Relaxed structures from a DFT study of interstitial H in amorphous Ga-Zn oxide (Ga:Zn = 1:1)

They can include metastable forms and reference structures, such as a clean host or a free molecule. Learned potentials proposed many of the starting structures, and made any amorphous part.

A periodic cell (Ga36HO90Zn36, charge +1), relaxed in HSE06:
163
Lattice="12.65 0 0 0 12.65 0 0 0 12.65" pbc="T T T"
O 5.433 3.474 0.092
O 7.902 7.21 0.079
O 7.213 10.037 0.149
Zn 10.677 0.136 0.437
O 10.185 9.23 0.361
O 5.638 0.477 0.463
Ga 6.541 8.367 0.583
O 11.163 6.542 0.721
Ga 3.949 12.318 0.71
Ga 3.97 4.236 0.933
O 4.289 10.523 0.926
Zn 7.074 11.859 0.932
Ga 9.253 3.145 1.036
O 10.666 1.951 1.113
Ga 6.16 2.126 1.097
O 2.603 2.988 1.097
Zn 9.543 7.516 1.095
Zn 2.568 9.477 1.166
O 0.922 10.596 1.243
O 1.115 5.853 1.314
Zn 11.71 9.863 1.257
O 7.827 2.248 1.861
Ga 12.001 5.557 2.019
O 11.329 11.801 2.017
O 9.725 4.568 2.072
O 3.997 5.633 2.095
O 3.37 0.287 2.349
O 0.635 1.147 2.305
O 6.174 8.343 2.389
Ga 0.49 11.954 2.422
Ga 2.391 1.812 2.489
Ga 11.741 2.206 2.526
Ga 2.343 6.397 2.523
O 5.135 2.492 2.64
O 2.389 8.233 2.647
O 12.403 3.892 2.778
Zn 5.486 6.624 2.941
O 6.487 11.936 2.874
O 9.14 7.258 3.022
O 6.771 5.157 3.139
O 11.681 9.201 3.131
Zn 5.305 10.138 3.079
Ga 8.628 5.427 3.245
Zn 5.084 0.547 3.319
Zn 10.446 11.002 3.52
O 8.833 10.085 3.571
Zn 8.466 1.834 3.729
O 11.812 6.426 3.687
Zn 0.894 9.266 3.745
Ga 6.006 3.614 3.805
Ga 10.685 7.881 3.935
Zn 7.711 8.541 3.915
O 1.008 11.246 4.029
O 9.113 0.104 4.132
O 10.7 2.187 4.09
O 2.309 2.505 4.162
O 2.021 5.63 4.18
O 3.748 10.257 4.212
Zn 1.05 3.914 4.261
Ga 7.731 11.418 4.282
Zn 3.338 8.464 4.594
O 6.505 9.944 4.681
O 7.169 2.701 4.849
Zn 10.941 4.089 4.755
O 9.239 4.842 4.848
O 4.638 6.962 4.754
O 4.399 0.725 5.133
O 4.691 3.79 5.218
Zn 0.471 6.489 5.207
Ga 10.615 0.737 5.299
O 1.506 8.25 5.31
O 11.179 11.574 5.262
Zn 3.546 5.428 5.356
O 7.531 7.285 5.395
Ga 3.57 2.317 5.465
Zn 3.444 11.539 5.548
O 12.555 4.441 5.711
O 10.578 8.363 5.718
Ga 0.371 11.793 5.676
O 12.501 1.011 6.006
Ga 5.923 6.989 6.121
O 7.352 12.072 6.076
Zn 8.413 5.795 6.27
Zn 5.728 0.337 6.505
Zn 6.433 3.408 6.535
Zn 6.233 10.073 6.513
Zn 10.81 10.15 6.641
O 1.981 12.283 6.593
O 9.676 1.224 6.811
O 6.522 5.331 7.002
O 2.616 2.526 7.075
O 0.186 10.448 7.111
O 4.766 11.287 7.068
Ga 1.238 1.24 7.214
O 3.195 5.627 7.219
O 12.53 6.848 7.173
Zn 0.976 8.569 7.151
Ga 10.762 7.363 7.288
O 5.197 8.119 7.351
Ga 8.575 12.476 7.387
O 5.951 1.903 7.569
Zn 0.053 4.896 7.559
O 9.74 5.916 7.597
O 9.551 11.008 7.765
Zn 10.5 2.123 8.232
Ga 3.017 4.083 8.221
Zn 3.493 7.303 8.221
O 7.106 9.817 8.165
O 10.418 8.691 8.499
Ga 1.089 11.279 8.57
O 2.114 8.545 8.673
O 0.519 0.482 8.794
O 11.484 3.738 8.772
Ga 8.783 9.594 8.845
O 1.36 4.291 8.886
Zn 5.922 5.423 8.851
Ga 4.462 11.167 8.857
O 7.894 0.285 9.047
Ga 6.055 8.541 9.092
Ga 6.333 1.219 9.227
O 4.534 4.131 9.211
Zn 9.939 4.936 9.21
O 8.857 3.244 9.332
O 2.733 11.608 9.281
O 4.962 6.968 9.62
O 5.093 0.011 9.743
O 10.489 1.091 9.882
H 9.388 2.663 9.919
O 7.731 8.129 9.857
O 4.928 9.758 9.916
O 0.396 10.345 10.009
Ga 0.138 3.752 10.132
Zn 11.314 9.474 10.112
Zn 3.299 0.501 10.326
Ga 12.184 0.758 10.416
O 7.134 5.333 10.398
Ga 1.452 8.615 10.447
O 9.498 10.39 10.441
Zn 9.167 12.447 10.435
O 6.281 2.505 10.53
O 3.169 2.342 10.722
O 9.916 6.2 10.681
Ga 7.669 3.647 10.791
Ga 4.615 3.391 10.924
O 12.342 8.026 10.941
Ga 8.178 6.758 10.959
O 2.386 7.071 11.007
O 0.331 2.259 11.121
O 12.614 5.088 11.339
Ga 4.154 6.724 11.261
Ga 11.498 6.535 11.565
Zn 4.287 9.704 11.708
O 2.319 9.624 11.809
O 12.107 12.266 11.817
O 3.658 4.996 11.868
Zn 1.134 11.232 11.883
O 8.908 3.379 11.983
Zn 1.622 5.713 12.098
O 2.572 0.061 12.193
Zn 1.929 2.019 12.176
Ga 8.944 10.266 12.216
O 4.985 7.928 12.357
O 8.886 12.136 12.471

A periodic cell (Ga36HO90Zn36, charge -1), relaxed in r2SCAN:
163
Lattice="12.65 0 0 0 12.65 0 0 0 12.65" pbc="T T T"
O 5.401 3.445 0.077
O 7.886 7.197 0.107
O 7.192 10.035 0.123
Zn 10.694 0.127 0.42
O 5.667 0.457 0.479
O 10.15 9.269 0.451
Ga 6.535 8.366 0.571
O 11.131 6.543 0.706
Ga 3.962 12.324 0.697
Ga 9.29 3.272 0.915
Ga 3.962 4.215 0.925
O 4.29 10.518 0.936
O 10.654 1.993 1.027
Zn 7.113 11.842 0.967
Ga 6.21 2.132 1.053
O 2.578 2.98 1.081
Zn 9.529 7.536 1.08
Zn 2.569 9.461 1.161
Zn 11.717 9.88 1.242
O 0.926 10.591 1.246
O 1.067 5.862 1.301
O 7.89 2.339 1.792
Ga 11.92 5.503 2.012
O 11.33 11.836 2.032
O 3.983 5.612 2.101
O 9.861 4.55 2.151
O 3.362 0.284 2.342
O 0.617 1.15 2.295
O 6.163 8.346 2.39
Ga 0.497 11.959 2.422
Ga 2.374 1.812 2.48
Ga 11.702 2.211 2.491
Ga 2.309 6.372 2.507
O 5.184 2.471 2.622
O 2.4 8.217 2.637
O 12.469 3.851 2.728
Zn 5.486 6.612 2.915
O 6.493 11.924 2.889
O 9.131 7.259 3.02
O 6.788 5.152 3.11
O 11.701 9.212 3.116
Zn 5.301 10.142 3.071
Ga 8.651 5.423 3.23
Zn 5.093 0.552 3.297
Zn 10.434 11.034 3.52
O 8.84 10.081 3.61
Zn 8.518 1.865 3.66
O 11.8 6.403 3.685
Zn 0.904 9.259 3.739
Ga 6.029 3.603 3.803
Ga 10.7 7.886 3.906
Zn 7.706 8.537 3.92
O 1.02 11.24 4.027
O 9.102 0.116 4.131
O 10.669 2.188 4.075
O 2.331 2.498 4.161
O 1.997 5.603 4.168
O 3.733 10.256 4.194
Zn 1.028 3.869 4.273
Ga 7.735 11.423 4.32
Zn 3.357 8.453 4.581
O 4.638 6.945 4.728
O 6.49 9.938 4.689
O 7.191 2.663 4.835
Zn 10.886 4.07 4.812
O 9.176 4.799 4.85
O 4.399 0.7 5.113
O 4.704 3.793 5.194
Zn 0.474 6.461 5.204
Zn 3.541 5.404 5.322
O 1.525 8.241 5.292
O 11.162 11.58 5.277
Ga 10.596 0.761 5.361
O 7.525 7.285 5.399
Ga 3.599 2.309 5.479
Zn 3.437 11.529 5.545
O 12.519 4.4 5.705
O 10.607 8.375 5.681
Ga 0.364 11.791 5.667
O 12.512 1.017 5.949
Ga 5.907 6.973 6.121
O 7.373 12.041 6.122
Zn 8.403 5.795 6.285
Zn 5.748 0.31 6.476
Zn 6.255 10.048 6.532
Zn 6.534 3.397 6.554
O 1.981 12.285 6.593
Zn 10.807 10.138 6.656
O 9.661 1.229 6.875
O 6.516 5.328 7
O 2.592 2.533 7.054
O 12.573 6.825 7.14
Zn 0.998 8.552 7.136
O 0.196 10.428 7.093
O 4.763 11.264 7.061
Ga 1.205 1.252 7.208
O 3.107 5.647 7.16
Ga 10.802 7.362 7.241
O 5.169 8.124 7.326
O 5.826 1.917 7.495
O 9.844 5.867 7.476
Ga 8.601 12.46 7.473
Zn 12.545 4.848 7.571
O 9.52 10.948 7.763
Ga 2.939 4.113 8.191
Zn 3.485 7.275 8.199
O 7.1 9.778 8.192
O 10.459 8.675 8.448
Zn 10.022 2.262 8.501
Ga 1.099 11.259 8.558
O 2.127 8.547 8.662
O 0.536 0.455 8.788
O 11.376 3.778 8.833
O 1.274 4.253 8.856
Zn 5.994 5.341 8.89
Ga 8.788 9.534 8.877
Ga 4.474 11.153 8.861
O 8.591 3.469 9.031
O 7.836 0.346 9.063
Ga 6.049 8.486 9.101
Ga 6.263 1.28 9.17
O 4.444 4.203 9.179
Zn 9.797 4.983 9.183
O 2.737 11.576 9.3
O 4.939 6.937 9.585
O 5.069 0.025 9.726
O 7.699 8.001 9.839
O 10.453 0.972 9.866
O 4.933 9.738 9.924
O 0.397 10.323 10.001
Ga 0.051 3.738 10.134
Zn 11.307 9.433 10.129
Zn 3.271 0.519 10.292
Ga 12.14 0.714 10.378
O 6.21 2.592 10.425
Ga 1.453 8.611 10.44
O 7.028 5.24 10.499
O 9.532 10.188 10.461
O 9.915 6.335 10.572
O 3.149 2.354 10.706
Ga 7.833 3.49 10.732
Zn 8.833 0.525 10.79
Ga 4.601 3.433 10.884
Ga 8.127 6.623 11.004
O 2.382 7.062 10.991
O 12.362 8.009 10.965
O 0.29 2.227 11.104
Ga 4.158 6.703 11.237
O 12.589 5.066 11.369
Ga 11.461 6.518 11.542
H 8.177 1.799 11.561
Zn 4.298 9.704 11.713
O 2.326 9.624 11.812
O 12.146 12.268 11.839
O 3.632 4.993 11.868
Zn 1.146 11.23 11.868
Zn 1.897 2.025 12.146
O 8.893 4.123 12.065
Zn 1.596 5.722 12.094
O 2.579 0.062 12.182
Ga 8.942 10.263 12.169
O 4.965 7.914 12.36
O 8.89 12.097 12.573

A periodic cell (Ga36HO90Zn36, charge -1), relaxed in HSE06:
163
Lattice="12.65 0 0 0 12.65 0 0 0 12.65" pbc="T T T"
O 5.39 3.436 0.077
O 7.885 7.204 0.099
O 7.202 10.031 0.13
Zn 10.699 0.126 0.422
O 10.153 9.264 0.448
O 5.669 0.457 0.491
Ga 6.537 8.368 0.573
O 11.132 6.523 0.698
Ga 3.965 12.326 0.697
Ga 9.285 3.264 0.92
Ga 3.959 4.213 0.921
O 4.282 10.525 0.918
O 10.652 1.992 1.035
Ga 6.213 2.134 1.048
Zn 7.114 11.838 0.963
O 2.578 2.979 1.081
Zn 9.533 7.528 1.073
Zn 2.568 9.475 1.164
O 0.923 10.599 1.249
O 1.075 5.859 1.305
Zn 11.708 9.881 1.262
O 7.888 2.33 1.793
Ga 11.934 5.513 2.011
O 11.329 11.831 2.037
O 3.98 5.613 2.09
O 9.842 4.542 2.153
O 3.365 0.294 2.333
O 0.614 1.148 2.302
O 6.165 8.342 2.388
Ga 0.49 11.958 2.427
Ga 2.369 1.811 2.476
Ga 11.702 2.211 2.491
Ga 2.315 6.376 2.506
O 5.197 2.473 2.619
O 2.393 8.216 2.634
O 12.452 3.856 2.73
Zn 5.487 6.607 2.919
O 6.495 11.919 2.896
O 9.14 7.257 3.016
O 6.79 5.15 3.112
O 11.698 9.211 3.125
Zn 5.319 10.136 3.095
Ga 8.649 5.425 3.232
Zn 5.094 0.557 3.289
Zn 10.433 11.044 3.537
O 8.841 10.088 3.617
Zn 8.517 1.858 3.662
O 11.808 6.415 3.673
Zn 0.901 9.261 3.743
Ga 6.033 3.602 3.799
Ga 10.698 7.885 3.907
Zn 7.715 8.541 3.925
O 1.009 11.242 4.029
O 9.105 0.116 4.146
O 10.681 2.175 4.077
O 2.33 2.503 4.151
O 2.005 5.606 4.164
O 3.743 10.246 4.205
Zn 1.031 3.879 4.261
Ga 7.737 11.424 4.325
Zn 3.346 8.446 4.581
O 4.64 6.943 4.735
O 6.505 9.94 4.702
O 7.2 2.681 4.832
Zn 10.891 4.066 4.78
O 9.192 4.818 4.847
O 4.404 0.706 5.109
O 4.701 3.783 5.184
Zn 0.473 6.461 5.201
Zn 3.547 5.402 5.322
O 1.519 8.241 5.295
O 11.167 11.585 5.288
Ga 10.603 0.763 5.372
O 7.515 7.28 5.392
Ga 3.592 2.305 5.467
Zn 3.447 11.532 5.546
O 12.518 4.41 5.691
O 10.603 8.375 5.677
Ga 0.367 11.794 5.672
O 12.514 1.014 5.962
Ga 5.909 6.971 6.123
O 7.373 12.05 6.123
Zn 8.397 5.794 6.279
Zn 5.745 0.315 6.48
Zn 6.523 3.392 6.548
Zn 6.263 10.063 6.543
O 1.983 12.29 6.577
Zn 10.808 10.142 6.666
O 9.668 1.223 6.881
O 2.594 2.525 7.046
O 6.508 5.326 6.998
O 12.555 6.826 7.135
Zn 0.986 8.548 7.14
O 0.204 10.436 7.099
O 4.767 11.269 7.064
Ga 1.213 1.241 7.209
O 3.113 5.638 7.161
Ga 10.791 7.367 7.236
O 5.177 8.112 7.334
O 5.832 1.916 7.503
O 9.816 5.896 7.491
Ga 8.6 12.463 7.472
Zn 12.543 4.847 7.558
O 9.511 10.95 7.764
Ga 2.939 4.107 8.184
Zn 3.49 7.27 8.205
O 7.105 9.771 8.196
O 10.457 8.686 8.435
Zn 10.021 2.262 8.509
Ga 1.089 11.259 8.572
O 2.114 8.524 8.668
O 0.534 0.452 8.787
O 11.376 3.789 8.826
O 1.273 4.237 8.837
Zn 5.982 5.344 8.893
Ga 8.788 9.538 8.88
Ga 4.472 11.157 8.859
O 8.593 3.465 9.041
O 7.834 0.35 9.057
Ga 6.049 8.49 9.102
Ga 6.268 1.284 9.175
O 4.433 4.204 9.182
Zn 9.792 4.983 9.178
O 2.736 11.583 9.281
O 4.937 6.941 9.595
O 5.074 0.024 9.717
O 7.694 8.002 9.835
O 10.455 0.982 9.88
O 4.931 9.743 9.915
O 0.395 10.317 10.005
Ga 0.052 3.743 10.119
Zn 11.307 9.419 10.123
Zn 3.287 0.514 10.299
Ga 12.142 0.724 10.378
O 6.207 2.602 10.42
Ga 1.449 8.603 10.443
O 7.036 5.247 10.491
O 9.53 10.168 10.467
O 9.908 6.326 10.582
O 3.156 2.351 10.707
Ga 7.827 3.498 10.729
Zn 8.827 0.527 10.789
Ga 4.598 3.434 10.882
Ga 8.123 6.632 11
O 2.389 7.069 11.01
O 12.361 7.995 10.957
O 0.297 2.237 11.087
Ga 4.16 6.705 11.244
O 12.598 5.071 11.349
Ga 11.459 6.508 11.537
H 8.14 1.784 11.58
Zn 4.287 9.695 11.705
O 2.318 9.619 11.809
O 12.157 12.283 11.837
O 3.641 4.996 11.869
Zn 1.149 11.232 11.873
Zn 1.901 2.024 12.138
O 8.884 4.097 12.068
Zn 1.595 5.723 12.093
O 2.59 0.064 12.178
Ga 8.946 10.258 12.172
O 4.974 7.916 12.355
O 8.899 12.087 12.57

A periodic cell (Ga36HO90Zn36, charge -1), relaxed in r2SCAN:
163
Lattice="12.65 0 0 0 12.65 0 0 0 12.65" pbc="T T T"
O 7.899 7.201 0.038
O 5.413 3.437 0.13
O 7.272 10.102 0.069
Zn 10.569 0.039 0.262
O 10.117 9.431 0.337
Ga 6.588 8.428 0.518
O 5.654 0.483 0.575
O 11.176 6.662 0.633
Ga 3.944 12.353 0.729
Ga 9.302 3.152 0.779
Ga 3.958 4.256 0.913
Zn 9.56 7.683 0.944
O 4.305 10.545 0.901
O 10.657 1.899 1.006
O 2.599 2.992 1.105
Zn 6.898 11.697 1.127
Ga 6.199 2.151 1.179
Zn 2.568 9.494 1.156
Zn 11.704 9.905 1.235
O 1.105 5.864 1.26
O 0.958 10.625 1.254
O 8.735 12.322 1.466
H 8.563 0.608 1.691
O 7.93 2.338 1.816
O 9.729 4.642 1.777
Ga 11.958 5.533 1.878
O 11.36 11.828 1.924
O 4.003 5.671 2.056
O 0.603 1.137 2.325
O 6.221 8.389 2.35
O 3.347 0.3 2.378
Ga 2.342 1.811 2.492
Ga 11.69 2.169 2.455
Ga 2.338 6.418 2.469
Ga 0.472 11.937 2.471
O 2.462 8.244 2.625
O 12.381 3.861 2.662
O 5.29 2.482 2.784
Zn 5.504 6.654 2.902
O 9.114 7.321 2.88
O 11.828 9.014 2.943
Ga 8.616 5.45 2.999
O 6.76 5.156 3.096
Zn 5.27 10.074 3.148
Zn 9.916 11.629 3.097
O 6.313 11.857 3.051
Zn 5.029 0.591 3.39
O 11.75 6.259 3.63
Ga 10.742 7.809 3.744
Zn 0.922 9.277 3.724
Zn 8.537 2.11 3.827
Zn 7.77 8.572 3.919
O 10.658 2.224 4.049
Ga 6.03 3.681 4.016
O 8.96 10.207 4.014
O 1.997 5.639 4.118
O 1.028 11.234 4.066
O 8.895 0.263 4.239
O 2.263 2.494 4.17
Zn 1.028 3.919 4.17
O 3.722 10.246 4.254
Ga 7.575 11.486 4.456
Zn 10.99 4.243 4.638
O 9.211 4.782 4.584
Zn 3.35 8.44 4.613
O 4.663 6.96 4.727
O 6.499 9.86 4.734
O 11.148 11.731 5.044
O 7.252 2.835 5.066
O 4.347 0.763 5.197
O 4.583 3.873 5.174
Zn 0.482 6.485 5.168
Zn 3.495 5.475 5.347
O 7.556 7.266 5.338
O 1.515 8.233 5.274
Ga 10.615 0.849 5.385
Ga 3.549 2.386 5.481
O 10.566 8.311 5.505
Zn 3.349 11.568 5.527
O 12.573 4.439 5.663
Zn 10.112 10.197 5.728
Ga 0.277 11.782 5.698
O 12.446 1.06 6.039
Zn 8.438 5.718 6.079
Ga 5.96 6.938 6.111
O 7.215 12.075 6.202
O 1.946 12.365 6.548
Zn 5.603 0.362 6.616
Zn 6.106 10.002 6.551
O 9.579 1.25 6.861
Zn 7.156 3.252 6.993
O 6.605 5.334 6.996
O 2.597 2.573 7.09
O 12.568 6.87 7.09
Ga 10.795 7.404 7.108
Zn 0.948 8.631 7.109
O 0.245 10.476 7.091
O 4.67 11.256 7.078
Ga 1.206 1.295 7.207
O 3.166 5.643 7.216
O 9.923 5.812 7.242
O 5.191 8.106 7.303
O 9.477 10.829 7.42
Ga 8.579 12.413 7.414
Zn 12.587 4.89 7.527
O 6.011 1.865 7.685
Ga 2.985 4.108 8.245
Zn 3.469 7.3 8.2
O 7.046 9.829 8.196
Zn 10.068 2.264 8.459
O 10.334 8.483 8.463
Ga 1.097 11.287 8.543
O 2.121 8.565 8.627
O 8.475 3.505 8.666
Ga 8.786 9.509 8.689
O 0.619 0.504 8.81
O 11.362 3.805 8.803
Zn 5.958 5.378 8.821
O 1.288 4.306 8.857
Ga 4.434 11.099 8.877
Zn 9.806 5.048 8.975
O 7.983 0.215 9.114
Ga 6.037 8.481 9.075
O 4.529 4.128 9.217
Ga 6.375 1.081 9.308
O 2.726 11.579 9.325
O 4.944 6.914 9.574
O 7.695 7.955 9.718
O 10.547 0.978 9.767
O 5.106 12.553 9.816
Zn 11.306 9.422 9.938
O 4.87 9.664 9.909
O 0.384 10.322 9.971
Ga 0.043 3.779 10.11
O 9.532 10.233 10.249
Zn 3.293 0.491 10.317
Ga 12.226 0.776 10.368
Ga 1.442 8.633 10.397
Ga 7.826 3.537 10.452
O 7.055 5.219 10.472
O 6.356 2.426 10.559
O 9.859 6.114 10.601
Zn 9.258 12.486 10.573
O 3.238 2.325 10.734
O 12.332 7.976 10.804
Ga 4.713 3.362 10.919
Ga 8.117 6.673 10.927
O 2.396 7.088 10.967
O 0.344 2.294 11.095
Ga 4.168 6.717 11.236
O 12.582 5.073 11.378
Ga 11.453 6.526 11.459
O 9.06 3.19 11.668
Zn 4.272 9.71 11.71
O 2.299 9.627 11.8
O 12.201 12.323 11.806
O 3.655 4.998 11.85
Zn 1.141 11.24 11.882
Zn 1.615 5.731 12.04
Ga 9.007 10.567 12.045
Zn 1.937 2.048 12.146
O 2.58 0.086 12.202
O 5.01 7.935 12.332

A periodic cell (Ga36HO90Zn36, charge -1), relaxed in HSE06:
163
Lattice="12.65 0 0 0 12.65 0 0 0 12.65" pbc="T T T"
O 7.895 7.207 0.033
O 5.402 3.428 0.129
O 7.28 10.098 0.08
Zn 10.587 0.047 0.265
O 10.123 9.407 0.331
Ga 6.589 8.43 0.522
O 5.652 0.484 0.583
O 11.174 6.628 0.629
Ga 3.945 12.354 0.728
Ga 9.292 3.15 0.787
Ga 3.953 4.253 0.907
Zn 9.562 7.66 0.944
O 4.295 10.552 0.884
O 10.657 1.908 1.011
O 2.596 2.99 1.103
Zn 6.902 11.7 1.128
Ga 6.197 2.152 1.177
Zn 2.566 9.507 1.158
Zn 11.694 9.9 1.25
O 1.117 5.861 1.265
O 0.952 10.631 1.255
O 8.727 12.336 1.474
H 8.552 0.62 1.683
O 7.925 2.322 1.813
O 9.694 4.635 1.782
Ga 11.984 5.545 1.884
O 11.356 11.82 1.928
O 4.002 5.667 2.048
O 0.596 1.135 2.331
O 3.346 0.31 2.367
O 6.221 8.384 2.351
Ga 2.333 1.81 2.486
Ga 11.688 2.174 2.457
Ga 2.348 6.418 2.471
Ga 0.463 11.936 2.472
O 2.456 8.241 2.62
O 12.366 3.867 2.669
O 5.3 2.479 2.783
Zn 5.504 6.648 2.908
O 9.12 7.317 2.884
O 11.824 9.001 2.947
Ga 8.609 5.45 3.01
O 6.758 5.152 3.106
Zn 9.9 11.646 3.092
O 6.312 11.849 3.057
Zn 5.283 10.069 3.174
Zn 5.027 0.59 3.38
O 11.759 6.268 3.625
Ga 10.739 7.804 3.75
Zn 0.916 9.277 3.724
Zn 8.533 2.097 3.828
Zn 7.776 8.575 3.925
O 10.662 2.213 4.049
Ga 6.028 3.676 4.015
O 8.959 10.214 4.016
O 2.005 5.642 4.117
O 1.016 11.232 4.061
O 2.265 2.501 4.157
Zn 1.031 3.927 4.17
O 8.895 0.26 4.253
O 3.728 10.233 4.265
Ga 7.575 11.486 4.46
Zn 10.993 4.236 4.611
O 9.222 4.805 4.59
Zn 3.337 8.431 4.612
O 4.663 6.957 4.735
O 6.511 9.863 4.747
O 7.26 2.852 5.061
O 11.157 11.738 5.053
O 4.355 0.767 5.191
O 4.58 3.859 5.167
Zn 0.481 6.484 5.168
Zn 3.504 5.467 5.347
O 7.542 7.264 5.333
O 1.507 8.232 5.274
Ga 10.628 0.85 5.393
Ga 3.541 2.377 5.471
O 10.559 8.309 5.504
Zn 3.365 11.568 5.531
O 12.569 4.447 5.654
Zn 10.116 10.205 5.721
Ga 0.287 11.789 5.697
O 12.451 1.063 6.046
Zn 8.44 5.733 6.079
Ga 5.958 6.935 6.116
O 7.217 12.081 6.2
O 1.952 12.381 6.518
Zn 5.606 0.365 6.611
Zn 6.111 10.006 6.562
O 9.59 1.242 6.863
Zn 7.135 3.256 6.991
O 6.601 5.336 7.001
O 2.598 2.568 7.082
O 12.554 6.874 7.087
Ga 10.789 7.413 7.109
Zn 0.946 8.63 7.111
O 0.271 10.488 7.091
O 4.677 11.26 7.082
Ga 1.213 1.286 7.206
O 3.174 5.639 7.216
O 9.904 5.838 7.261
O 5.201 8.099 7.312
O 9.467 10.831 7.413
Ga 8.58 12.415 7.407
Zn 12.579 4.892 7.519
O 6.01 1.861 7.689
Ga 2.986 4.105 8.235
Zn 3.475 7.297 8.21
O 7.055 9.82 8.2
Zn 10.063 2.264 8.462
O 10.335 8.498 8.457
O 2.109 8.544 8.634
Ga 1.088 11.284 8.559
O 8.474 3.502 8.679
Ga 8.791 9.517 8.691
O 0.618 0.499 8.804
O 11.363 3.813 8.798
O 1.288 4.296 8.838
Zn 5.951 5.382 8.83
Ga 4.433 11.101 8.875
Zn 9.8 5.044 8.976
O 7.979 0.216 9.103
Ga 6.042 8.484 9.08
O 4.519 4.129 9.218
Ga 6.378 1.083 9.308
O 2.727 11.586 9.306
O 4.944 6.92 9.585
O 7.692 7.952 9.722
O 10.552 0.983 9.769
O 5.111 12.553 9.806
Zn 11.301 9.411 9.947
O 4.873 9.67 9.902
O 0.38 10.314 9.973
Ga 0.048 3.784 10.094
Zn 3.309 0.485 10.322
O 9.525 10.234 10.253
Ga 12.228 0.785 10.361
Ga 1.436 8.626 10.402
Ga 7.821 3.537 10.457
O 7.063 5.219 10.471
Zn 9.262 12.468 10.549
O 6.351 2.431 10.551
O 9.856 6.115 10.605
O 3.244 2.323 10.732
O 12.33 7.968 10.813
Ga 4.71 3.362 10.915
Ga 8.115 6.673 10.928
O 2.404 7.096 10.986
O 0.351 2.302 11.073
Ga 4.171 6.72 11.243
O 12.594 5.08 11.355
Ga 11.451 6.515 11.456
O 9.037 3.186 11.683
Zn 4.262 9.701 11.702
O 2.292 9.624 11.797
O 12.216 12.339 11.797
O 3.664 5.002 11.851
Zn 1.146 11.244 11.888
Zn 1.616 5.732 12.039
Zn 1.94 2.047 12.135
Ga 9.016 10.556 12.058
O 2.591 0.089 12.197
O 5.019 7.938 12.329
